Relaxed structures from a DFT study of interstitial Co inside the layer in free-standing monolayer 1T-PtSe2

They can include metastable forms and reference structures, such as a clean host or a free molecule. Learned potentials proposed many of the starting structures, and made any amorphous part.

A slab (CoPt25Se50, charge +2, net moment 3 μB), relaxed in r2SCAN+rVV10:
76
Lattice="18.4222 0 0 -9.2111 15.9541 0 0 0 19" pbc="T T F"
Se 7.368 10.39 7.958
Pt 7.365 12.763 7.968
Se 5.312 13.954 7.96
Se 9.42 13.951 7.959
Se 16.577 1.042 8.214
Se 1.825 1.054 8.207
Se 5.517 1.061 8.207
Se 9.217 1.061 8.208
Se 12.908 1.054 8.209
Se -0.016 4.256 8.239
Se 3.67 4.263 8.22
Se 7.367 4.265 8.208
Se 11.064 4.262 8.22
Se 14.749 4.256 8.239
Se -1.844 7.447 8.249
Se 1.833 7.458 8.24
Se 5.527 7.464 8.208
Se 9.206 7.464 8.207
Se 12.901 7.458 8.238
Se -3.692 10.626 8.237
Se 0.005 10.626 8.239
Se 3.703 10.649 8.214
Se 11.031 10.649 8.211
Se -5.546 13.822 8.205
Se -1.844 13.814 8.219
Se 1.857 13.822 8.209
Pt 7.367 0 9.531
Pt 1.835 3.185 9.547
Pt 5.524 3.193 9.531
Pt 9.21 3.193 9.532
Pt 12.899 3.185 9.548
Pt 3.686 6.391 9.547
Pt 7.367 6.394 9.535
Pt 11.048 6.391 9.547
Pt 5.554 9.605 9.544
Pt 9.181 9.604 9.543
Pt -3.696 12.764 9.545
Pt 0.007 12.764 9.547
Pt 3.723 12.774 9.544
Pt 11.01 12.774 9.542
Pt 5.537 15.915 9.546
Pt 9.196 15.916 9.543
Pt -5.538 15.95 9.533
Pt 1.849 15.95 9.536
Pt 16.578 3.17 9.564
Pt 0 6.382 9.569
Pt 14.734 6.382 9.568
Pt -1.844 9.576 9.568
Pt 1.86 9.586 9.564
Pt 12.874 9.585 9.562
Co 7.366 12.764 10.468
Se 0.008 2.091 10.867
Se 3.687 2.121 10.858
Se 7.367 2.129 10.852
Se 11.047 2.121 10.86
Se 14.727 2.092 10.869
Se -1.844 5.303 10.891
Se 1.852 5.312 10.879
Se 5.534 5.319 10.859
Se 9.2 5.32 10.859
Se 12.882 5.313 10.879
Se -3.702 8.519 10.889
Se 0.013 8.519 10.891
Se 3.72 8.521 10.867
Se 7.367 8.518 10.885
Se 11.015 8.521 10.866
Se -5.557 11.728 10.865
Se -1.845 11.715 10.878
Se 1.868 11.728 10.868
Se -7.378 14.888 10.883
Se -3.692 14.899 10.858
Se 0.002 14.9 10.86
Se 3.688 14.888 10.887
Se 5.369 11.611 11.042
Se 9.366 11.611 11.04
Se 7.368 15.072 11.042

A slab (CoPt25Se50, charge +2, net moment 1 μB), relaxed in r2SCAN+rVV10:
76
Lattice="18.4222 0 0 -9.2111 15.9541 0 0 0 19" pbc="T T F"
Se 7.547 10.293 7.926
Se 5.32 14.152 7.927
Pt 7.16 12.642 7.951
Se 9.231 13.838 8.052
Se 1.78 1.024 8.249
Se 5.485 1.039 8.234
Se 9.195 1.063 8.23
Se 3.658 4.25 8.24
Se 7.361 4.24 8.23
Se 5.544 7.447 8.211
Se 1.851 7.454 8.226
Se 0.012 10.639 8.226
Se 3.748 10.673 8.152
Se -5.592 13.792 8.248
Se -1.859 13.806 8.24
Se 1.853 13.84 8.211
Se 12.885 1.115 8.254
Se 16.552 1.085 8.261
Se -0.022 4.259 8.272
Se 11.064 4.26 8.277
Se 14.744 4.271 8.312
Se -1.834 7.45 8.282
Se 9.251 7.409 8.254
Se 12.913 7.442 8.311
Se -3.691 10.614 8.272
Se 11.058 10.6 8.261
Pt 3.701 6.39 9.546
Pt 1.899 9.605 9.512
Pt 5.611 9.607 9.477
Pt 0.016 12.772 9.546
Pt 3.757 12.818 9.478
Pt 11.043 0.01 9.553
Pt 14.714 0.04 9.59
Pt -1.843 3.195 9.626
Pt 1.824 3.172 9.572
Pt 5.507 3.175 9.551
Pt 9.199 3.183 9.569
Pt 12.893 3.208 9.624
Pt -3.664 6.393 9.634
Pt 0.023 6.396 9.586
Pt 7.373 6.367 9.552
Pt 11.067 6.37 9.623
Pt 9.235 9.531 9.589
Pt -5.523 9.568 9.625
Pt -1.818 9.585 9.586
Pt 10.97 12.727 9.573
Pt -3.71 12.756 9.572
Pt -5.57 15.928 9.565
Pt -1.865 15.944 9.551
Pt 9.138 15.9 9.574
Co 7.481 12.828 10.384
Se 3.764 8.564 10.82
Se 1.93 11.74 10.82
Se 0.003 2.079 10.903
Se 3.671 2.103 10.883
Se 7.347 2.114 10.876
Se 11.031 2.119 10.908
Se -1.804 5.331 10.943
Se 1.874 5.316 10.886
Se 5.53 5.308 10.871
Se 9.193 5.302 10.908
Se -3.654 8.535 10.943
Se 7.367 8.498 10.88
Se 0.072 8.55 10.879
Se -5.567 11.726 10.902
Se -1.828 11.727 10.886
Se 5.521 11.695 10.91
Se -7.429 14.855 10.89
Se -3.712 14.89 10.882
Se -0.007 14.897 10.871
Se 3.674 14.893 10.881
Se 14.732 2.141 10.963
Se 12.91 5.326 10.968
Se 11.062 8.496 10.962
Se 9.317 11.558 11.073
Se 7.299 15.053 11.074

A slab (CoPt25Se50, charge +2, net moment 5 μB), relaxed in r2SCAN+rVV10:
76
Lattice="18.4222 0 0 -9.2111 15.9541 0 0 0 19" pbc="T T F"
Se 7.486 10.313 7.939
Se 9.322 13.902 8.017
Se 5.342 14.066 7.98
Pt 7.269 12.672 8.083
Se 1.792 1.037 8.21
Se 5.5 1.051 8.19
Se 9.206 1.064 8.196
Se 12.899 1.09 8.228
Se 16.555 1.07 8.243
Se -0.021 4.257 8.239
Se 3.663 4.256 8.204
Se 7.364 4.252 8.194
Se 11.065 4.261 8.23
Se -1.837 7.447 8.249
Se 9.232 7.429 8.229
Se 1.845 7.459 8.21
Se 5.543 7.463 8.198
Se -3.693 10.617 8.235
Se 0.013 10.631 8.207
Se 11.046 10.607 8.234
Se 3.731 10.662 8.186
Se -5.572 13.807 8.199
Se -1.853 13.813 8.197
Se 1.86 13.837 8.187
Se 14.747 4.267 8.265
Se 12.91 7.445 8.264
Pt 11.047 0.007 9.526
Pt 1.829 3.178 9.538
Pt 5.514 3.182 9.515
Pt 9.203 3.187 9.529
Pt 3.696 6.392 9.523
Pt 7.37 6.371 9.528
Pt 1.877 9.595 9.522
Pt 5.578 9.596 9.517
Pt -3.702 12.76 9.531
Pt 0.01 12.77 9.518
Pt 3.726 12.797 9.514
Pt 11.006 12.755 9.53
Pt -5.554 15.941 9.519
Pt 9.171 15.916 9.545
Pt -1.856 15.95 9.513
Pt 14.717 0.029 9.582
Pt 12.894 3.204 9.575
Pt 16.577 3.192 9.589
Pt -3.67 6.39 9.591
Pt 0.015 6.391 9.558
Pt 11.063 6.373 9.575
Pt 9.225 9.528 9.577
Pt -1.827 9.583 9.555
Pt 12.895 9.57 9.585
Co 7.35 12.768 10.512
Se 3.68 2.109 10.845
Se 7.354 2.12 10.839
Se 5.529 5.308 10.844
Se 3.734 8.533 10.833
Se 1.879 11.736 10.827
Se -3.702 14.896 10.839
Se -0.009 14.898 10.838
Se 0.007 2.095 10.878
Se 11.033 2.124 10.867
Se 14.724 2.143 10.919
Se -1.816 5.326 10.906
Se 1.868 5.315 10.858
Se 9.197 5.303 10.869
Se 12.901 5.323 10.914
Se -3.666 8.53 10.904
Se 0.042 8.536 10.867
Se 7.367 8.485 10.884
Se 11.06 8.492 10.918
Se -5.552 11.727 10.867
Se -1.836 11.726 10.852
Se -7.394 14.874 10.863
Se 3.664 14.9 10.88
Se 5.366 11.629 11.03
Se 9.315 11.603 10.997
Se 7.324 15.057 11.061

A slab (CoPt25Se50, charge +2, net moment 3 μB), relaxed in r2SCAN+rVV10:
76
Lattice="18.4222 0 0 -9.2111 15.9541 0 0 0 19" pbc="T T F"
Se 16.373 1.34 7.855
Se 9.331 13.511 7.873
Se 12.913 1.044 8.104
Se 11.008 4.224 8.08
Se 14.715 4.302 8.056
Se 9.171 7.406 8.074
Se 12.888 7.436 8.067
Se 7.361 10.647 8.1
Se 11.081 10.588 8.058
Se 3.697 10.659 8.146
Se 1.867 13.827 8.147
Se 5.579 13.847 8.07
Se 9.184 1.029 8.163
Se 7.28 4.195 8.175
Se 0.025 4.304 8.207
Se 5.493 7.437 8.151
Se -1.818 7.474 8.156
Se 1.84 7.465 8.19
Se -3.654 10.65 8.159
Se 0.024 10.655 8.178
Se -5.496 13.831 8.232
Se -1.839 13.819 8.2
Se 5.399 1.017 8.29
Se 3.598 4.182 8.27
Co 8.404 15.499 8.684
Se 1.47 0.867 8.783
Pt 14.82 0.054 9.388
Pt 12.88 3.201 9.386
Pt -1.888 3.289 9.439
Pt 7.344 6.357 9.449
Pt 11.031 6.361 9.39
Pt 14.72 6.407 9.424
Pt 9.211 9.537 9.384
Pt 12.908 9.538 9.424
Pt 3.737 12.792 9.45
Pt 7.446 12.778 9.4
Pt 11.084 0.009 9.457
Pt 9.182 3.173 9.456
Pt -0.001 6.427 9.526
Pt 3.672 6.382 9.514
Pt -1.824 9.588 9.495
Pt 1.869 9.6 9.499
Pt 5.548 9.587 9.453
Pt -3.658 12.743 9.537
Pt 11.1 12.661 9.456
Pt 0.033 12.778 9.502
Pt -1.859 15.942 9.528
Pt 5.472 3.161 9.575
Pt 1.75 3.214 9.666
Pt -5.581 15.863 9.701
Se 14.72 2.165 10.736
Se 12.872 5.315 10.715
Se 11.04 8.477 10.713
Se 9.224 11.636 10.743
Se 7.368 2.126 10.844
Se 11.065 2.15 10.756
Se 5.524 5.323 10.837
Se 9.204 5.31 10.751
Se -1.896 5.38 10.811
Se -3.691 8.504 10.783
Se 3.723 8.531 10.804
Se 7.391 8.495 10.751
Se 0.019 8.552 10.838
Se -5.506 11.612 10.818
Se -1.801 11.7 10.841
Se 1.91 11.742 10.804
Se 5.603 11.745 10.762
Se 0.04 14.917 10.809
Se 3.782 14.935 10.756
Se 7.457 14.921 10.808
Pt 0.423 0.253 10.898
Se 1.84 5.377 10.873
Se -3.649 14.86 10.89
Se 3.639 2.116 10.991
Se -0.225 2.544 11.133
Se -7.151 14.47 11.145

A slab (CoPt25Se50, charge +2, net moment 5 μB), relaxed in r2SCAN+rVV10:
76
Lattice="18.4222 0 0 -9.2111 15.9541 0 0 0 19" pbc="T T F"
Se 16.353 1.337 7.878
Se 9.335 13.494 7.877
Se 12.893 1.06 8.113
Se 10.993 4.235 8.104
Se 14.694 4.314 8.075
Se 9.164 7.401 8.104
Se 12.877 7.434 8.097
Se 7.364 10.634 8.113
Se 11.083 10.568 8.074
Se 5.574 13.854 8.084
Se 9.186 1.042 8.178
Se 7.277 4.201 8.207
Se 0.018 4.303 8.232
Se 5.495 7.434 8.178
Se -1.826 7.47 8.176
Se 1.839 7.462 8.211
Se -3.655 10.637 8.175
Se 0.024 10.65 8.19
Se 3.7 10.653 8.159
Se -5.476 13.819 8.23
Se -1.828 13.816 8.211
Se 1.865 13.831 8.159
Se 5.43 1.031 8.298
Se 3.607 4.187 8.299
Co 8.406 15.488 8.644
Se 1.523 0.88 8.803
Pt 14.782 0.061 9.405
Pt 12.867 3.212 9.409
Pt 11.027 6.366 9.425
Pt 9.215 9.536 9.409
Pt 7.444 12.769 9.405
Pt 11.078 0.012 9.474
Pt 9.178 3.178 9.486
Pt -1.901 3.292 9.457
Pt 3.673 6.387 9.542
Pt 7.341 6.359 9.486
Pt 14.717 6.41 9.455
Pt 12.91 9.54 9.455
Pt -1.818 9.586 9.516
Pt 1.873 9.602 9.516
Pt 5.549 9.587 9.474
Pt -7.311 12.661 9.455
Pt -3.644 12.737 9.55
Pt 0.041 12.775 9.516
Pt 3.739 12.794 9.458
Pt -1.843 15.942 9.542
Pt 5.474 3.16 9.606
Pt -0.003 6.43 9.551
Pt 1.752 3.23 9.693
Pt -5.539 15.856 9.691
Se 9.233 11.647 10.75
Se 11.062 2.15 10.781
Se 14.704 2.171 10.75
Se 9.204 5.314 10.789
Se 12.872 5.323 10.753
Se -1.888 5.384 10.842
Se -3.677 8.513 10.821
Se 3.724 8.539 10.831
Se 7.393 8.504 10.78
Se 11.046 8.486 10.752
Se -5.493 11.627 10.841
Se 1.919 11.744 10.821
Se 5.606 11.751 10.771
Se 0.046 14.91 10.831
Se 3.768 14.933 10.771
Se 7.396 14.906 10.843
Pt 0.384 0.223 10.868
Se 7.374 2.118 10.871
Se 5.521 5.326 10.871
Se 1.839 5.389 10.904
Se 0.029 8.559 10.864
Se -1.784 11.7 10.863
Se -3.625 14.853 10.903
Se 3.642 2.103 11.001
Se -0.227 2.526 11.123
Se -7.139 14.495 11.12

A slab (CoPt25Se50, net moment 3 μB), relaxed in r2SCAN+rVV10:
76
Lattice="18.4222 0 0 -9.2111 15.9541 0 0 0 19" pbc="T T F"
Se 7.556 10.289 7.966
Pt 7.146 12.624 8.023
Se 5.332 14.153 7.98
Se 3.743 10.669 8.145
Se 9.222 13.836 8.053
Se 1.787 1.027 8.17
Se 5.497 1.045 8.183
Se 9.202 1.073 8.211
Se 16.534 1.09 8.239
Se 3.677 4.239 8.17
Se 7.375 4.238 8.21
Se -0.021 4.256 8.211
Se -1.841 7.444 8.226
Se 5.564 7.436 8.166
Se 1.855 7.452 8.166
Se -3.693 10.614 8.209
Se 0.014 10.641 8.166
Se 11.052 10.581 8.236
Se -5.586 13.796 8.168
Se -1.857 13.826 8.17
Se 1.856 13.861 8.168
Se 12.88 1.132 8.253
Se 11.062 4.257 8.272
Se 14.731 4.27 8.287
Se 9.264 7.392 8.251
Se 12.907 7.429 8.286
Pt 11.044 0.013 9.537
Pt 1.827 3.17 9.5
Pt 5.51 3.172 9.509
Pt 0.023 6.393 9.522
Pt 3.7 6.383 9.484
Pt 7.377 6.363 9.534
Pt -1.82 9.585 9.522
Pt 1.884 9.595 9.47
Pt 5.587 9.592 9.471
Pt 10.976 12.728 9.506
Pt -3.71 12.759 9.498
Pt 0.01 12.774 9.484
Pt 3.734 12.803 9.474
Pt -5.572 15.927 9.493
Pt -1.865 15.946 9.509
Pt 9.144 15.906 9.508
Pt 14.705 0.068 9.589
Pt -1.84 3.203 9.581
Pt 9.201 3.183 9.56
Pt 12.893 3.217 9.619
Pt -3.661 6.394 9.599
Pt 11.076 6.363 9.618
Pt 9.254 9.506 9.585
Pt -5.515 9.566 9.579
Co 7.369 12.762 10.494
Se 0.015 2.093 10.844
Se 3.661 2.099 10.816
Se 7.339 2.108 10.849
Se 1.868 5.313 10.82
Se 5.514 5.305 10.827
Se 0.055 8.54 10.822
Se 3.734 8.526 10.78
Se -5.55 11.728 10.84
Se -1.834 11.723 10.819
Se 1.882 11.73 10.781
Se -7.428 14.855 10.812
Se -3.72 14.882 10.815
Se -0.017 14.883 10.828
Se 11.033 2.12 10.901
Se 14.747 2.167 10.95
Se -1.793 5.338 10.895
Se 9.195 5.301 10.9
Se -3.644 8.541 10.893
Se 7.362 8.491 10.858
Se 11.092 8.495 10.947
Se 3.668 14.891 10.862
Se 12.928 5.335 10.958
Se 5.362 11.601 10.975
Se 9.351 11.569 11.03
Se 7.33 15.074 11.034

A slab (CoPt25Se50, net moment 1 μB), relaxed in r2SCAN+rVV10:
76
Lattice="18.4222 0 0 -9.2111 15.9541 0 0 0 19" pbc="T T F"
Pt 0.001 0.001 7.947
Se 2.071 1.197 8.049
Se 16.352 1.197 8.049
Se 9.211 13.563 8.048
Se 5.531 1.063 8.266
Se 9.211 1.062 8.277
Se 12.892 1.063 8.266
Se 0 4.242 8.273
Se 3.685 4.26 8.266
Se 7.37 4.256 8.272
Se 11.053 4.256 8.273
Se 14.738 4.26 8.266
Se -1.838 7.445 8.286
Se 1.839 7.445 8.286
Se 5.524 7.448 8.277
Se 9.211 7.446 8.272
Se 12.899 7.448 8.277
Se -3.683 10.641 8.286
Se 0 10.637 8.286
Se 3.684 10.641 8.286
Se 7.365 10.635 8.266
Se 11.057 10.635 8.266
Se -5.538 13.835 8.272
Se -1.845 13.826 8.286
Se 1.845 13.826 8.286
Se 5.539 13.835 8.273
Pt 3.671 0.008 9.588
Pt 7.366 0 9.605
Pt 11.057 0 9.605
Pt 14.752 0.008 9.588
Pt 1.841 3.176 9.589
Pt 5.524 3.191 9.593
Pt 9.211 3.192 9.598
Pt 12.898 3.191 9.593
Pt 16.582 3.176 9.588
Pt -3.682 6.381 9.605
Pt 0 6.372 9.608
Pt 3.682 6.381 9.605
Pt 7.369 6.383 9.598
Pt 11.054 6.383 9.598
Pt -5.527 9.577 9.605
Pt -1.842 9.574 9.61
Pt 1.843 9.574 9.61
Pt 5.527 9.577 9.605
Pt 9.211 9.577 9.592
Pt -3.694 12.77 9.607
Pt 0 12.765 9.61
Pt 3.694 12.77 9.607
Pt 7.382 12.774 9.588
Pt 11.041 12.773 9.588
Co 0 0.001 10.458
Se 3.68 2.126 10.917
Se 7.366 2.13 10.921
Se 11.057 2.13 10.921
Se 14.743 2.126 10.917
Se -1.842 5.305 10.926
Se 1.843 5.305 10.927
Se 5.527 5.315 10.921
Se 9.211 5.319 10.922
Se 12.896 5.315 10.921
Se -3.684 8.51 10.936
Se 0 8.502 10.932
Se 3.684 8.51 10.936
Se 7.373 8.512 10.921
Se 11.05 8.512 10.921
Se -5.539 11.708 10.926
Se -1.849 11.705 10.932
Se 1.85 11.705 10.932
Se 5.539 11.708 10.926
Se 9.211 11.706 10.917
Se -3.696 14.899 10.926
Se 0 14.891 10.936
Se 3.697 14.899 10.926
Se 0 2.296 11.053
Se -7.223 14.808 11.053
Se 7.224 14.808 11.053

A slab (CoPt25Se50, net moment 5 μB), relaxed in r2SCAN+rVV10:
76
Lattice="18.4222 0 0 -9.2111 15.9541 0 0 0 19" pbc="T T F"
Pt -0.001 0 7.964
Se 2.07 1.198 8.04
Se 16.349 1.197 8.041
Se 9.211 13.563 8.041
Se 5.537 1.066 8.248
Se 12.887 1.065 8.249
Se 3.689 4.262 8.249
Se 14.733 4.264 8.249
Se 7.365 10.631 8.247
Se 11.058 10.63 8.248
Se 9.212 1.063 8.26
Se 0 4.247 8.259
Se 7.37 4.256 8.255
Se 11.052 4.257 8.255
Se -1.839 7.447 8.271
Se 1.839 7.447 8.271
Se 5.526 7.447 8.258
Se 9.211 7.445 8.255
Se 12.897 7.447 8.259
Se -3.682 10.64 8.27
Se 0 10.638 8.273
Se 3.682 10.64 8.27
Se -5.534 13.832 8.257
Se -1.842 13.825 8.27
Se 1.843 13.826 8.271
Se 5.533 13.833 8.259
Pt 3.678 0.007 9.57
Pt 7.369 0 9.588
Pt 11.054 0 9.589
Pt 14.745 0.007 9.573
Pt 1.843 3.182 9.572
Pt 5.526 3.192 9.577
Pt 9.211 3.192 9.582
Pt 12.896 3.192 9.577
Pt 16.579 3.183 9.572
Pt -3.683 6.383 9.589
Pt 0 6.374 9.593
Pt 3.683 6.383 9.587
Pt 7.369 6.383 9.581
Pt 11.053 6.383 9.582
Pt -5.526 9.575 9.588
Pt -1.842 9.574 9.597
Pt 1.842 9.574 9.596
Pt 5.526 9.575 9.587
Pt 9.211 9.575 9.575
Pt -3.691 12.769 9.592
Pt 0 12.765 9.597
Pt 3.691 12.769 9.593
Pt 7.377 12.769 9.571
Pt 11.045 12.769 9.571
Co 0.001 0.002 10.442
Se 3.682 2.126 10.899
Se 7.366 2.13 10.905
Se 11.056 2.131 10.906
Se 14.741 2.127 10.9
Se -1.845 5.308 10.909
Se 1.847 5.308 10.909
Se 5.527 5.317 10.904
Se 9.211 5.32 10.906
Se 12.895 5.316 10.905
Se -3.684 8.51 10.92
Se 0 8.503 10.919
Se 3.685 8.51 10.919
Se 7.372 8.512 10.903
Se 11.05 8.512 10.903
Se -5.538 11.705 10.908
Se -1.849 11.705 10.918
Se 1.849 11.705 10.919
Se 5.538 11.704 10.908
Se 9.211 11.704 10.899
Se -3.693 14.9 10.907
Se 0 14.892 10.921
Se 3.693 14.9 10.91
Se 0 2.302 11.036
Se -7.217 14.805 11.035
Se 7.22 14.806 11.035

A slab (CoPt25Se50, charge +1, net moment 2 μB), relaxed in r2SCAN+rVV10:
76
Lattice="18.4222 0 0 -9.2111 15.9541 0 0 0 19" pbc="T T F"
Se 7.492 10.327 7.964
Pt 7.23 12.69 7.974
Se 9.299 13.876 8.024
Se 5.311 14.093 7.958
Se 1.801 1.035 8.19
Se 5.506 1.053 8.195
Se 9.211 1.072 8.214
Se 12.896 1.101 8.248
Se 16.55 1.066 8.237
Se 3.673 4.248 8.192
Se -0.023 4.253 8.228
Se 7.375 4.252 8.214
Se -1.846 7.444 8.241
Se 5.549 7.447 8.182
Se 9.243 7.43 8.248
Se 1.843 7.452 8.194
Se -3.698 10.618 8.23
Se 0.005 10.635 8.195
Se 11.041 10.611 8.239
Se 3.726 10.662 8.163
Se -5.572 13.806 8.191
Se -1.855 13.822 8.193
Se 1.851 13.848 8.183
Se 11.067 4.264 8.266
Se 14.738 4.262 8.281
Se 12.902 7.443 8.282
Pt 11.05 0.006 9.54
Pt 1.83 3.175 9.522
Pt 5.517 3.183 9.52
Pt 0.013 6.388 9.544
Pt 3.693 6.386 9.508
Pt 7.372 6.379 9.54
Pt -1.831 9.581 9.545
Pt 1.874 9.592 9.5
Pt 5.574 9.598 9.492
Pt 10.992 12.749 9.533
Pt -3.705 12.762 9.524
Pt 0.006 12.771 9.509
Pt 3.726 12.793 9.493
Pt -5.556 15.938 9.514
Pt 9.167 15.908 9.531
Pt -1.856 15.952 9.52
Pt 14.726 0.015 9.583
Pt 9.206 3.19 9.557
Pt 12.897 3.201 9.605
Pt 16.58 3.186 9.585
Pt -3.673 6.389 9.598
Pt 11.063 6.38 9.605
Pt -5.53 9.577 9.587
Pt 9.219 9.558 9.584
Co 7.352 12.756 10.475
Se 3.674 2.11 10.835
Se 1.863 5.314 10.845
Se 5.52 5.313 10.842
Se 0.042 8.533 10.849
Se 3.731 8.528 10.807
Se -1.837 11.721 10.846
Se 1.881 11.731 10.808
Se -3.706 14.892 10.836
Se -0.01 14.89 10.842
Se 0.015 2.091 10.86
Se 7.35 2.118 10.853
Se 11.037 2.118 10.894
Se 14.743 2.129 10.932
Se -1.812 5.323 10.9
Se 9.194 5.311 10.894
Se 12.909 5.327 10.94
Se -3.666 8.533 10.901
Se 7.356 8.506 10.876
Se 11.058 8.513 10.933
Se -5.551 11.732 10.863
Se -7.402 14.873 10.85
Se 3.673 14.883 10.876
Se 5.359 11.605 11
Se 9.354 11.605 11.042
Se 7.357 15.064 11.042

A slab (CoPt25Se50, charge +1, net moment 4 μB), relaxed in r2SCAN+rVV10:
76
Lattice="18.4222 0 0 -9.2111 15.9541 0 0 0 19" pbc="T T F"
Se 7.435 10.312 7.948
Pt 7.302 12.682 8.018
Se 9.335 13.935 8.029
Se 5.349 14.039 7.995
Se 1.812 1.053 8.21
Se 5.507 1.051 8.208
Se 9.211 1.06 8.214
Se 12.897 1.086 8.229
Se 16.563 1.077 8.24
Se 7.367 4.244 8.213
Se -0.015 4.261 8.244
Se 3.672 4.251 8.213
Se 11.061 4.255 8.238
Se -1.841 7.448 8.246
Se 5.537 7.439 8.198
Se 9.226 7.423 8.222
Se 1.843 7.454 8.221
Se -3.694 10.623 8.229
Se 0.012 10.632 8.215
Se 11.034 10.621 8.225
Se 3.725 10.652 8.197
Se -5.566 13.815 8.201
Se -1.849 13.818 8.205
Se 1.865 13.836 8.197
Se 14.743 4.266 8.264
Se 12.903 7.445 8.255
Pt 11.057 0.002 9.54
Pt 1.832 3.185 9.547
Pt 5.518 3.18 9.533
Pt 9.207 3.184 9.545
Pt 3.69 6.384 9.534
Pt 7.37 6.371 9.538
Pt 1.872 9.59 9.533
Pt 5.562 9.583 9.526
Pt -3.703 12.762 9.531
Pt 0.013 12.768 9.525
Pt 3.739 12.784 9.522
Pt 10.989 12.757 9.532
Pt -5.553 15.941 9.531
Pt -1.852 15.948 9.53
Pt 9.178 15.932 9.546
Pt 14.732 0.019 9.571
Pt -1.844 3.195 9.586
Pt 12.896 3.201 9.577
Pt -3.679 6.392 9.584
Pt 0.009 6.392 9.562
Pt 11.059 6.375 9.571
Pt 9.212 9.548 9.561
Pt -1.835 9.583 9.553
Pt 12.885 9.577 9.568
Co 7.374 12.77 10.493
Se 3.724 8.521 10.843
Se 1.881 11.732 10.835
Se -3.702 14.89 10.849
Se 0.008 2.109 10.88
Se 3.677 2.112 10.857
Se 7.358 2.117 10.858
Se 11.043 2.12 10.878
Se 14.73 2.135 10.909
Se -1.827 5.329 10.904
Se 1.856 5.319 10.873
Se 5.526 5.309 10.856
Se 9.202 5.307 10.876
Se 12.899 5.325 10.912
Se -3.681 8.533 10.893
Se 0.028 8.535 10.871
Se 7.368 8.492 10.878
Se 11.045 8.504 10.894
Se -5.558 11.727 10.856
Se -1.839 11.721 10.857
Se -7.4 14.875 10.866
Se -0.002 14.891 10.851
Se 3.686 14.891 10.879
Se 5.373 11.595 11.015
Se 9.357 11.575 11.038
Se 7.349 15.082 11.052

A slab (CoPt25Se50, charge +1, net moment 4 μB), relaxed in r2SCAN+rVV10:
76
Lattice="18.4222 0 0 -9.2111 15.9541 0 0 0 19" pbc="T T F"
Se 16.352 1.311 7.893
Se 9.313 13.507 7.895
Se 12.891 1.05 8.123
Se 10.999 4.233 8.099
Se 14.696 4.302 8.065
Se 9.166 7.408 8.099
Se 12.877 7.434 8.078
Se 7.356 10.638 8.123
Se 11.074 10.576 8.066
Se 5.563 13.847 8.109
Se 9.189 1.042 8.176
Se 7.287 4.206 8.201
Se 0.025 4.291 8.227
Se 5.498 7.436 8.176
Se -1.824 7.466 8.155
Se 1.844 7.459 8.203
Se -3.657 10.641 8.155
Se 0.024 10.649 8.181
Se 3.696 10.653 8.165
Se -5.481 13.829 8.23
Se -1.829 13.821 8.204
Se 1.863 13.828 8.166
Se 5.436 1.036 8.294
Se 3.616 4.189 8.294
Co 8.362 15.465 8.72
Se 1.545 0.891 8.8
Pt 14.771 0.05 9.425
Pt 12.867 3.204 9.406
Pt 16.519 3.285 9.447
Pt 11.028 6.366 9.412
Pt 14.714 6.407 9.429
Pt 9.209 9.54 9.407
Pt 12.906 9.538 9.43
Pt 11.105 12.662 9.449
Pt 7.429 12.766 9.425
Pt 11.073 0.007 9.479
Pt 9.182 3.178 9.48
Pt -0.005 6.422 9.53
Pt 3.673 6.385 9.536
Pt 7.344 6.362 9.48
Pt -1.826 9.581 9.492
Pt 1.864 9.594 9.51
Pt 5.543 9.585 9.479
Pt -3.651 12.738 9.531
Pt 0.03 12.77 9.51
Pt 3.724 12.786 9.474
Pt -1.845 15.942 9.537
Pt 5.484 3.166 9.598
Pt 1.761 3.226 9.69
Pt -5.536 15.865 9.692
Se 14.703 2.171 10.748
Se 12.871 5.321 10.732
Se 11.045 8.485 10.732
Se 9.232 11.647 10.749
Se 11.059 2.147 10.778
Se 9.206 5.314 10.779
Se -1.901 5.38 10.812
Se -3.689 8.505 10.787
Se 0.01 8.548 10.842
Se 3.712 8.533 10.828
Se 7.389 8.503 10.778
Se -5.502 11.616 10.813
Se -1.802 11.688 10.842
Se 1.896 11.73 10.82
Se 5.588 11.74 10.788
Se 0.036 14.902 10.829
Se 3.75 14.923 10.788
Pt 0.403 0.231 10.863
Se 7.376 2.118 10.865
Se 5.523 5.329 10.864
Se 1.833 5.391 10.893
Se -3.625 14.845 10.894
Se 7.384 14.899 10.878
Se 3.655 2.111 11
Se -0.228 2.524 11.103
Se -7.137 14.493 11.107
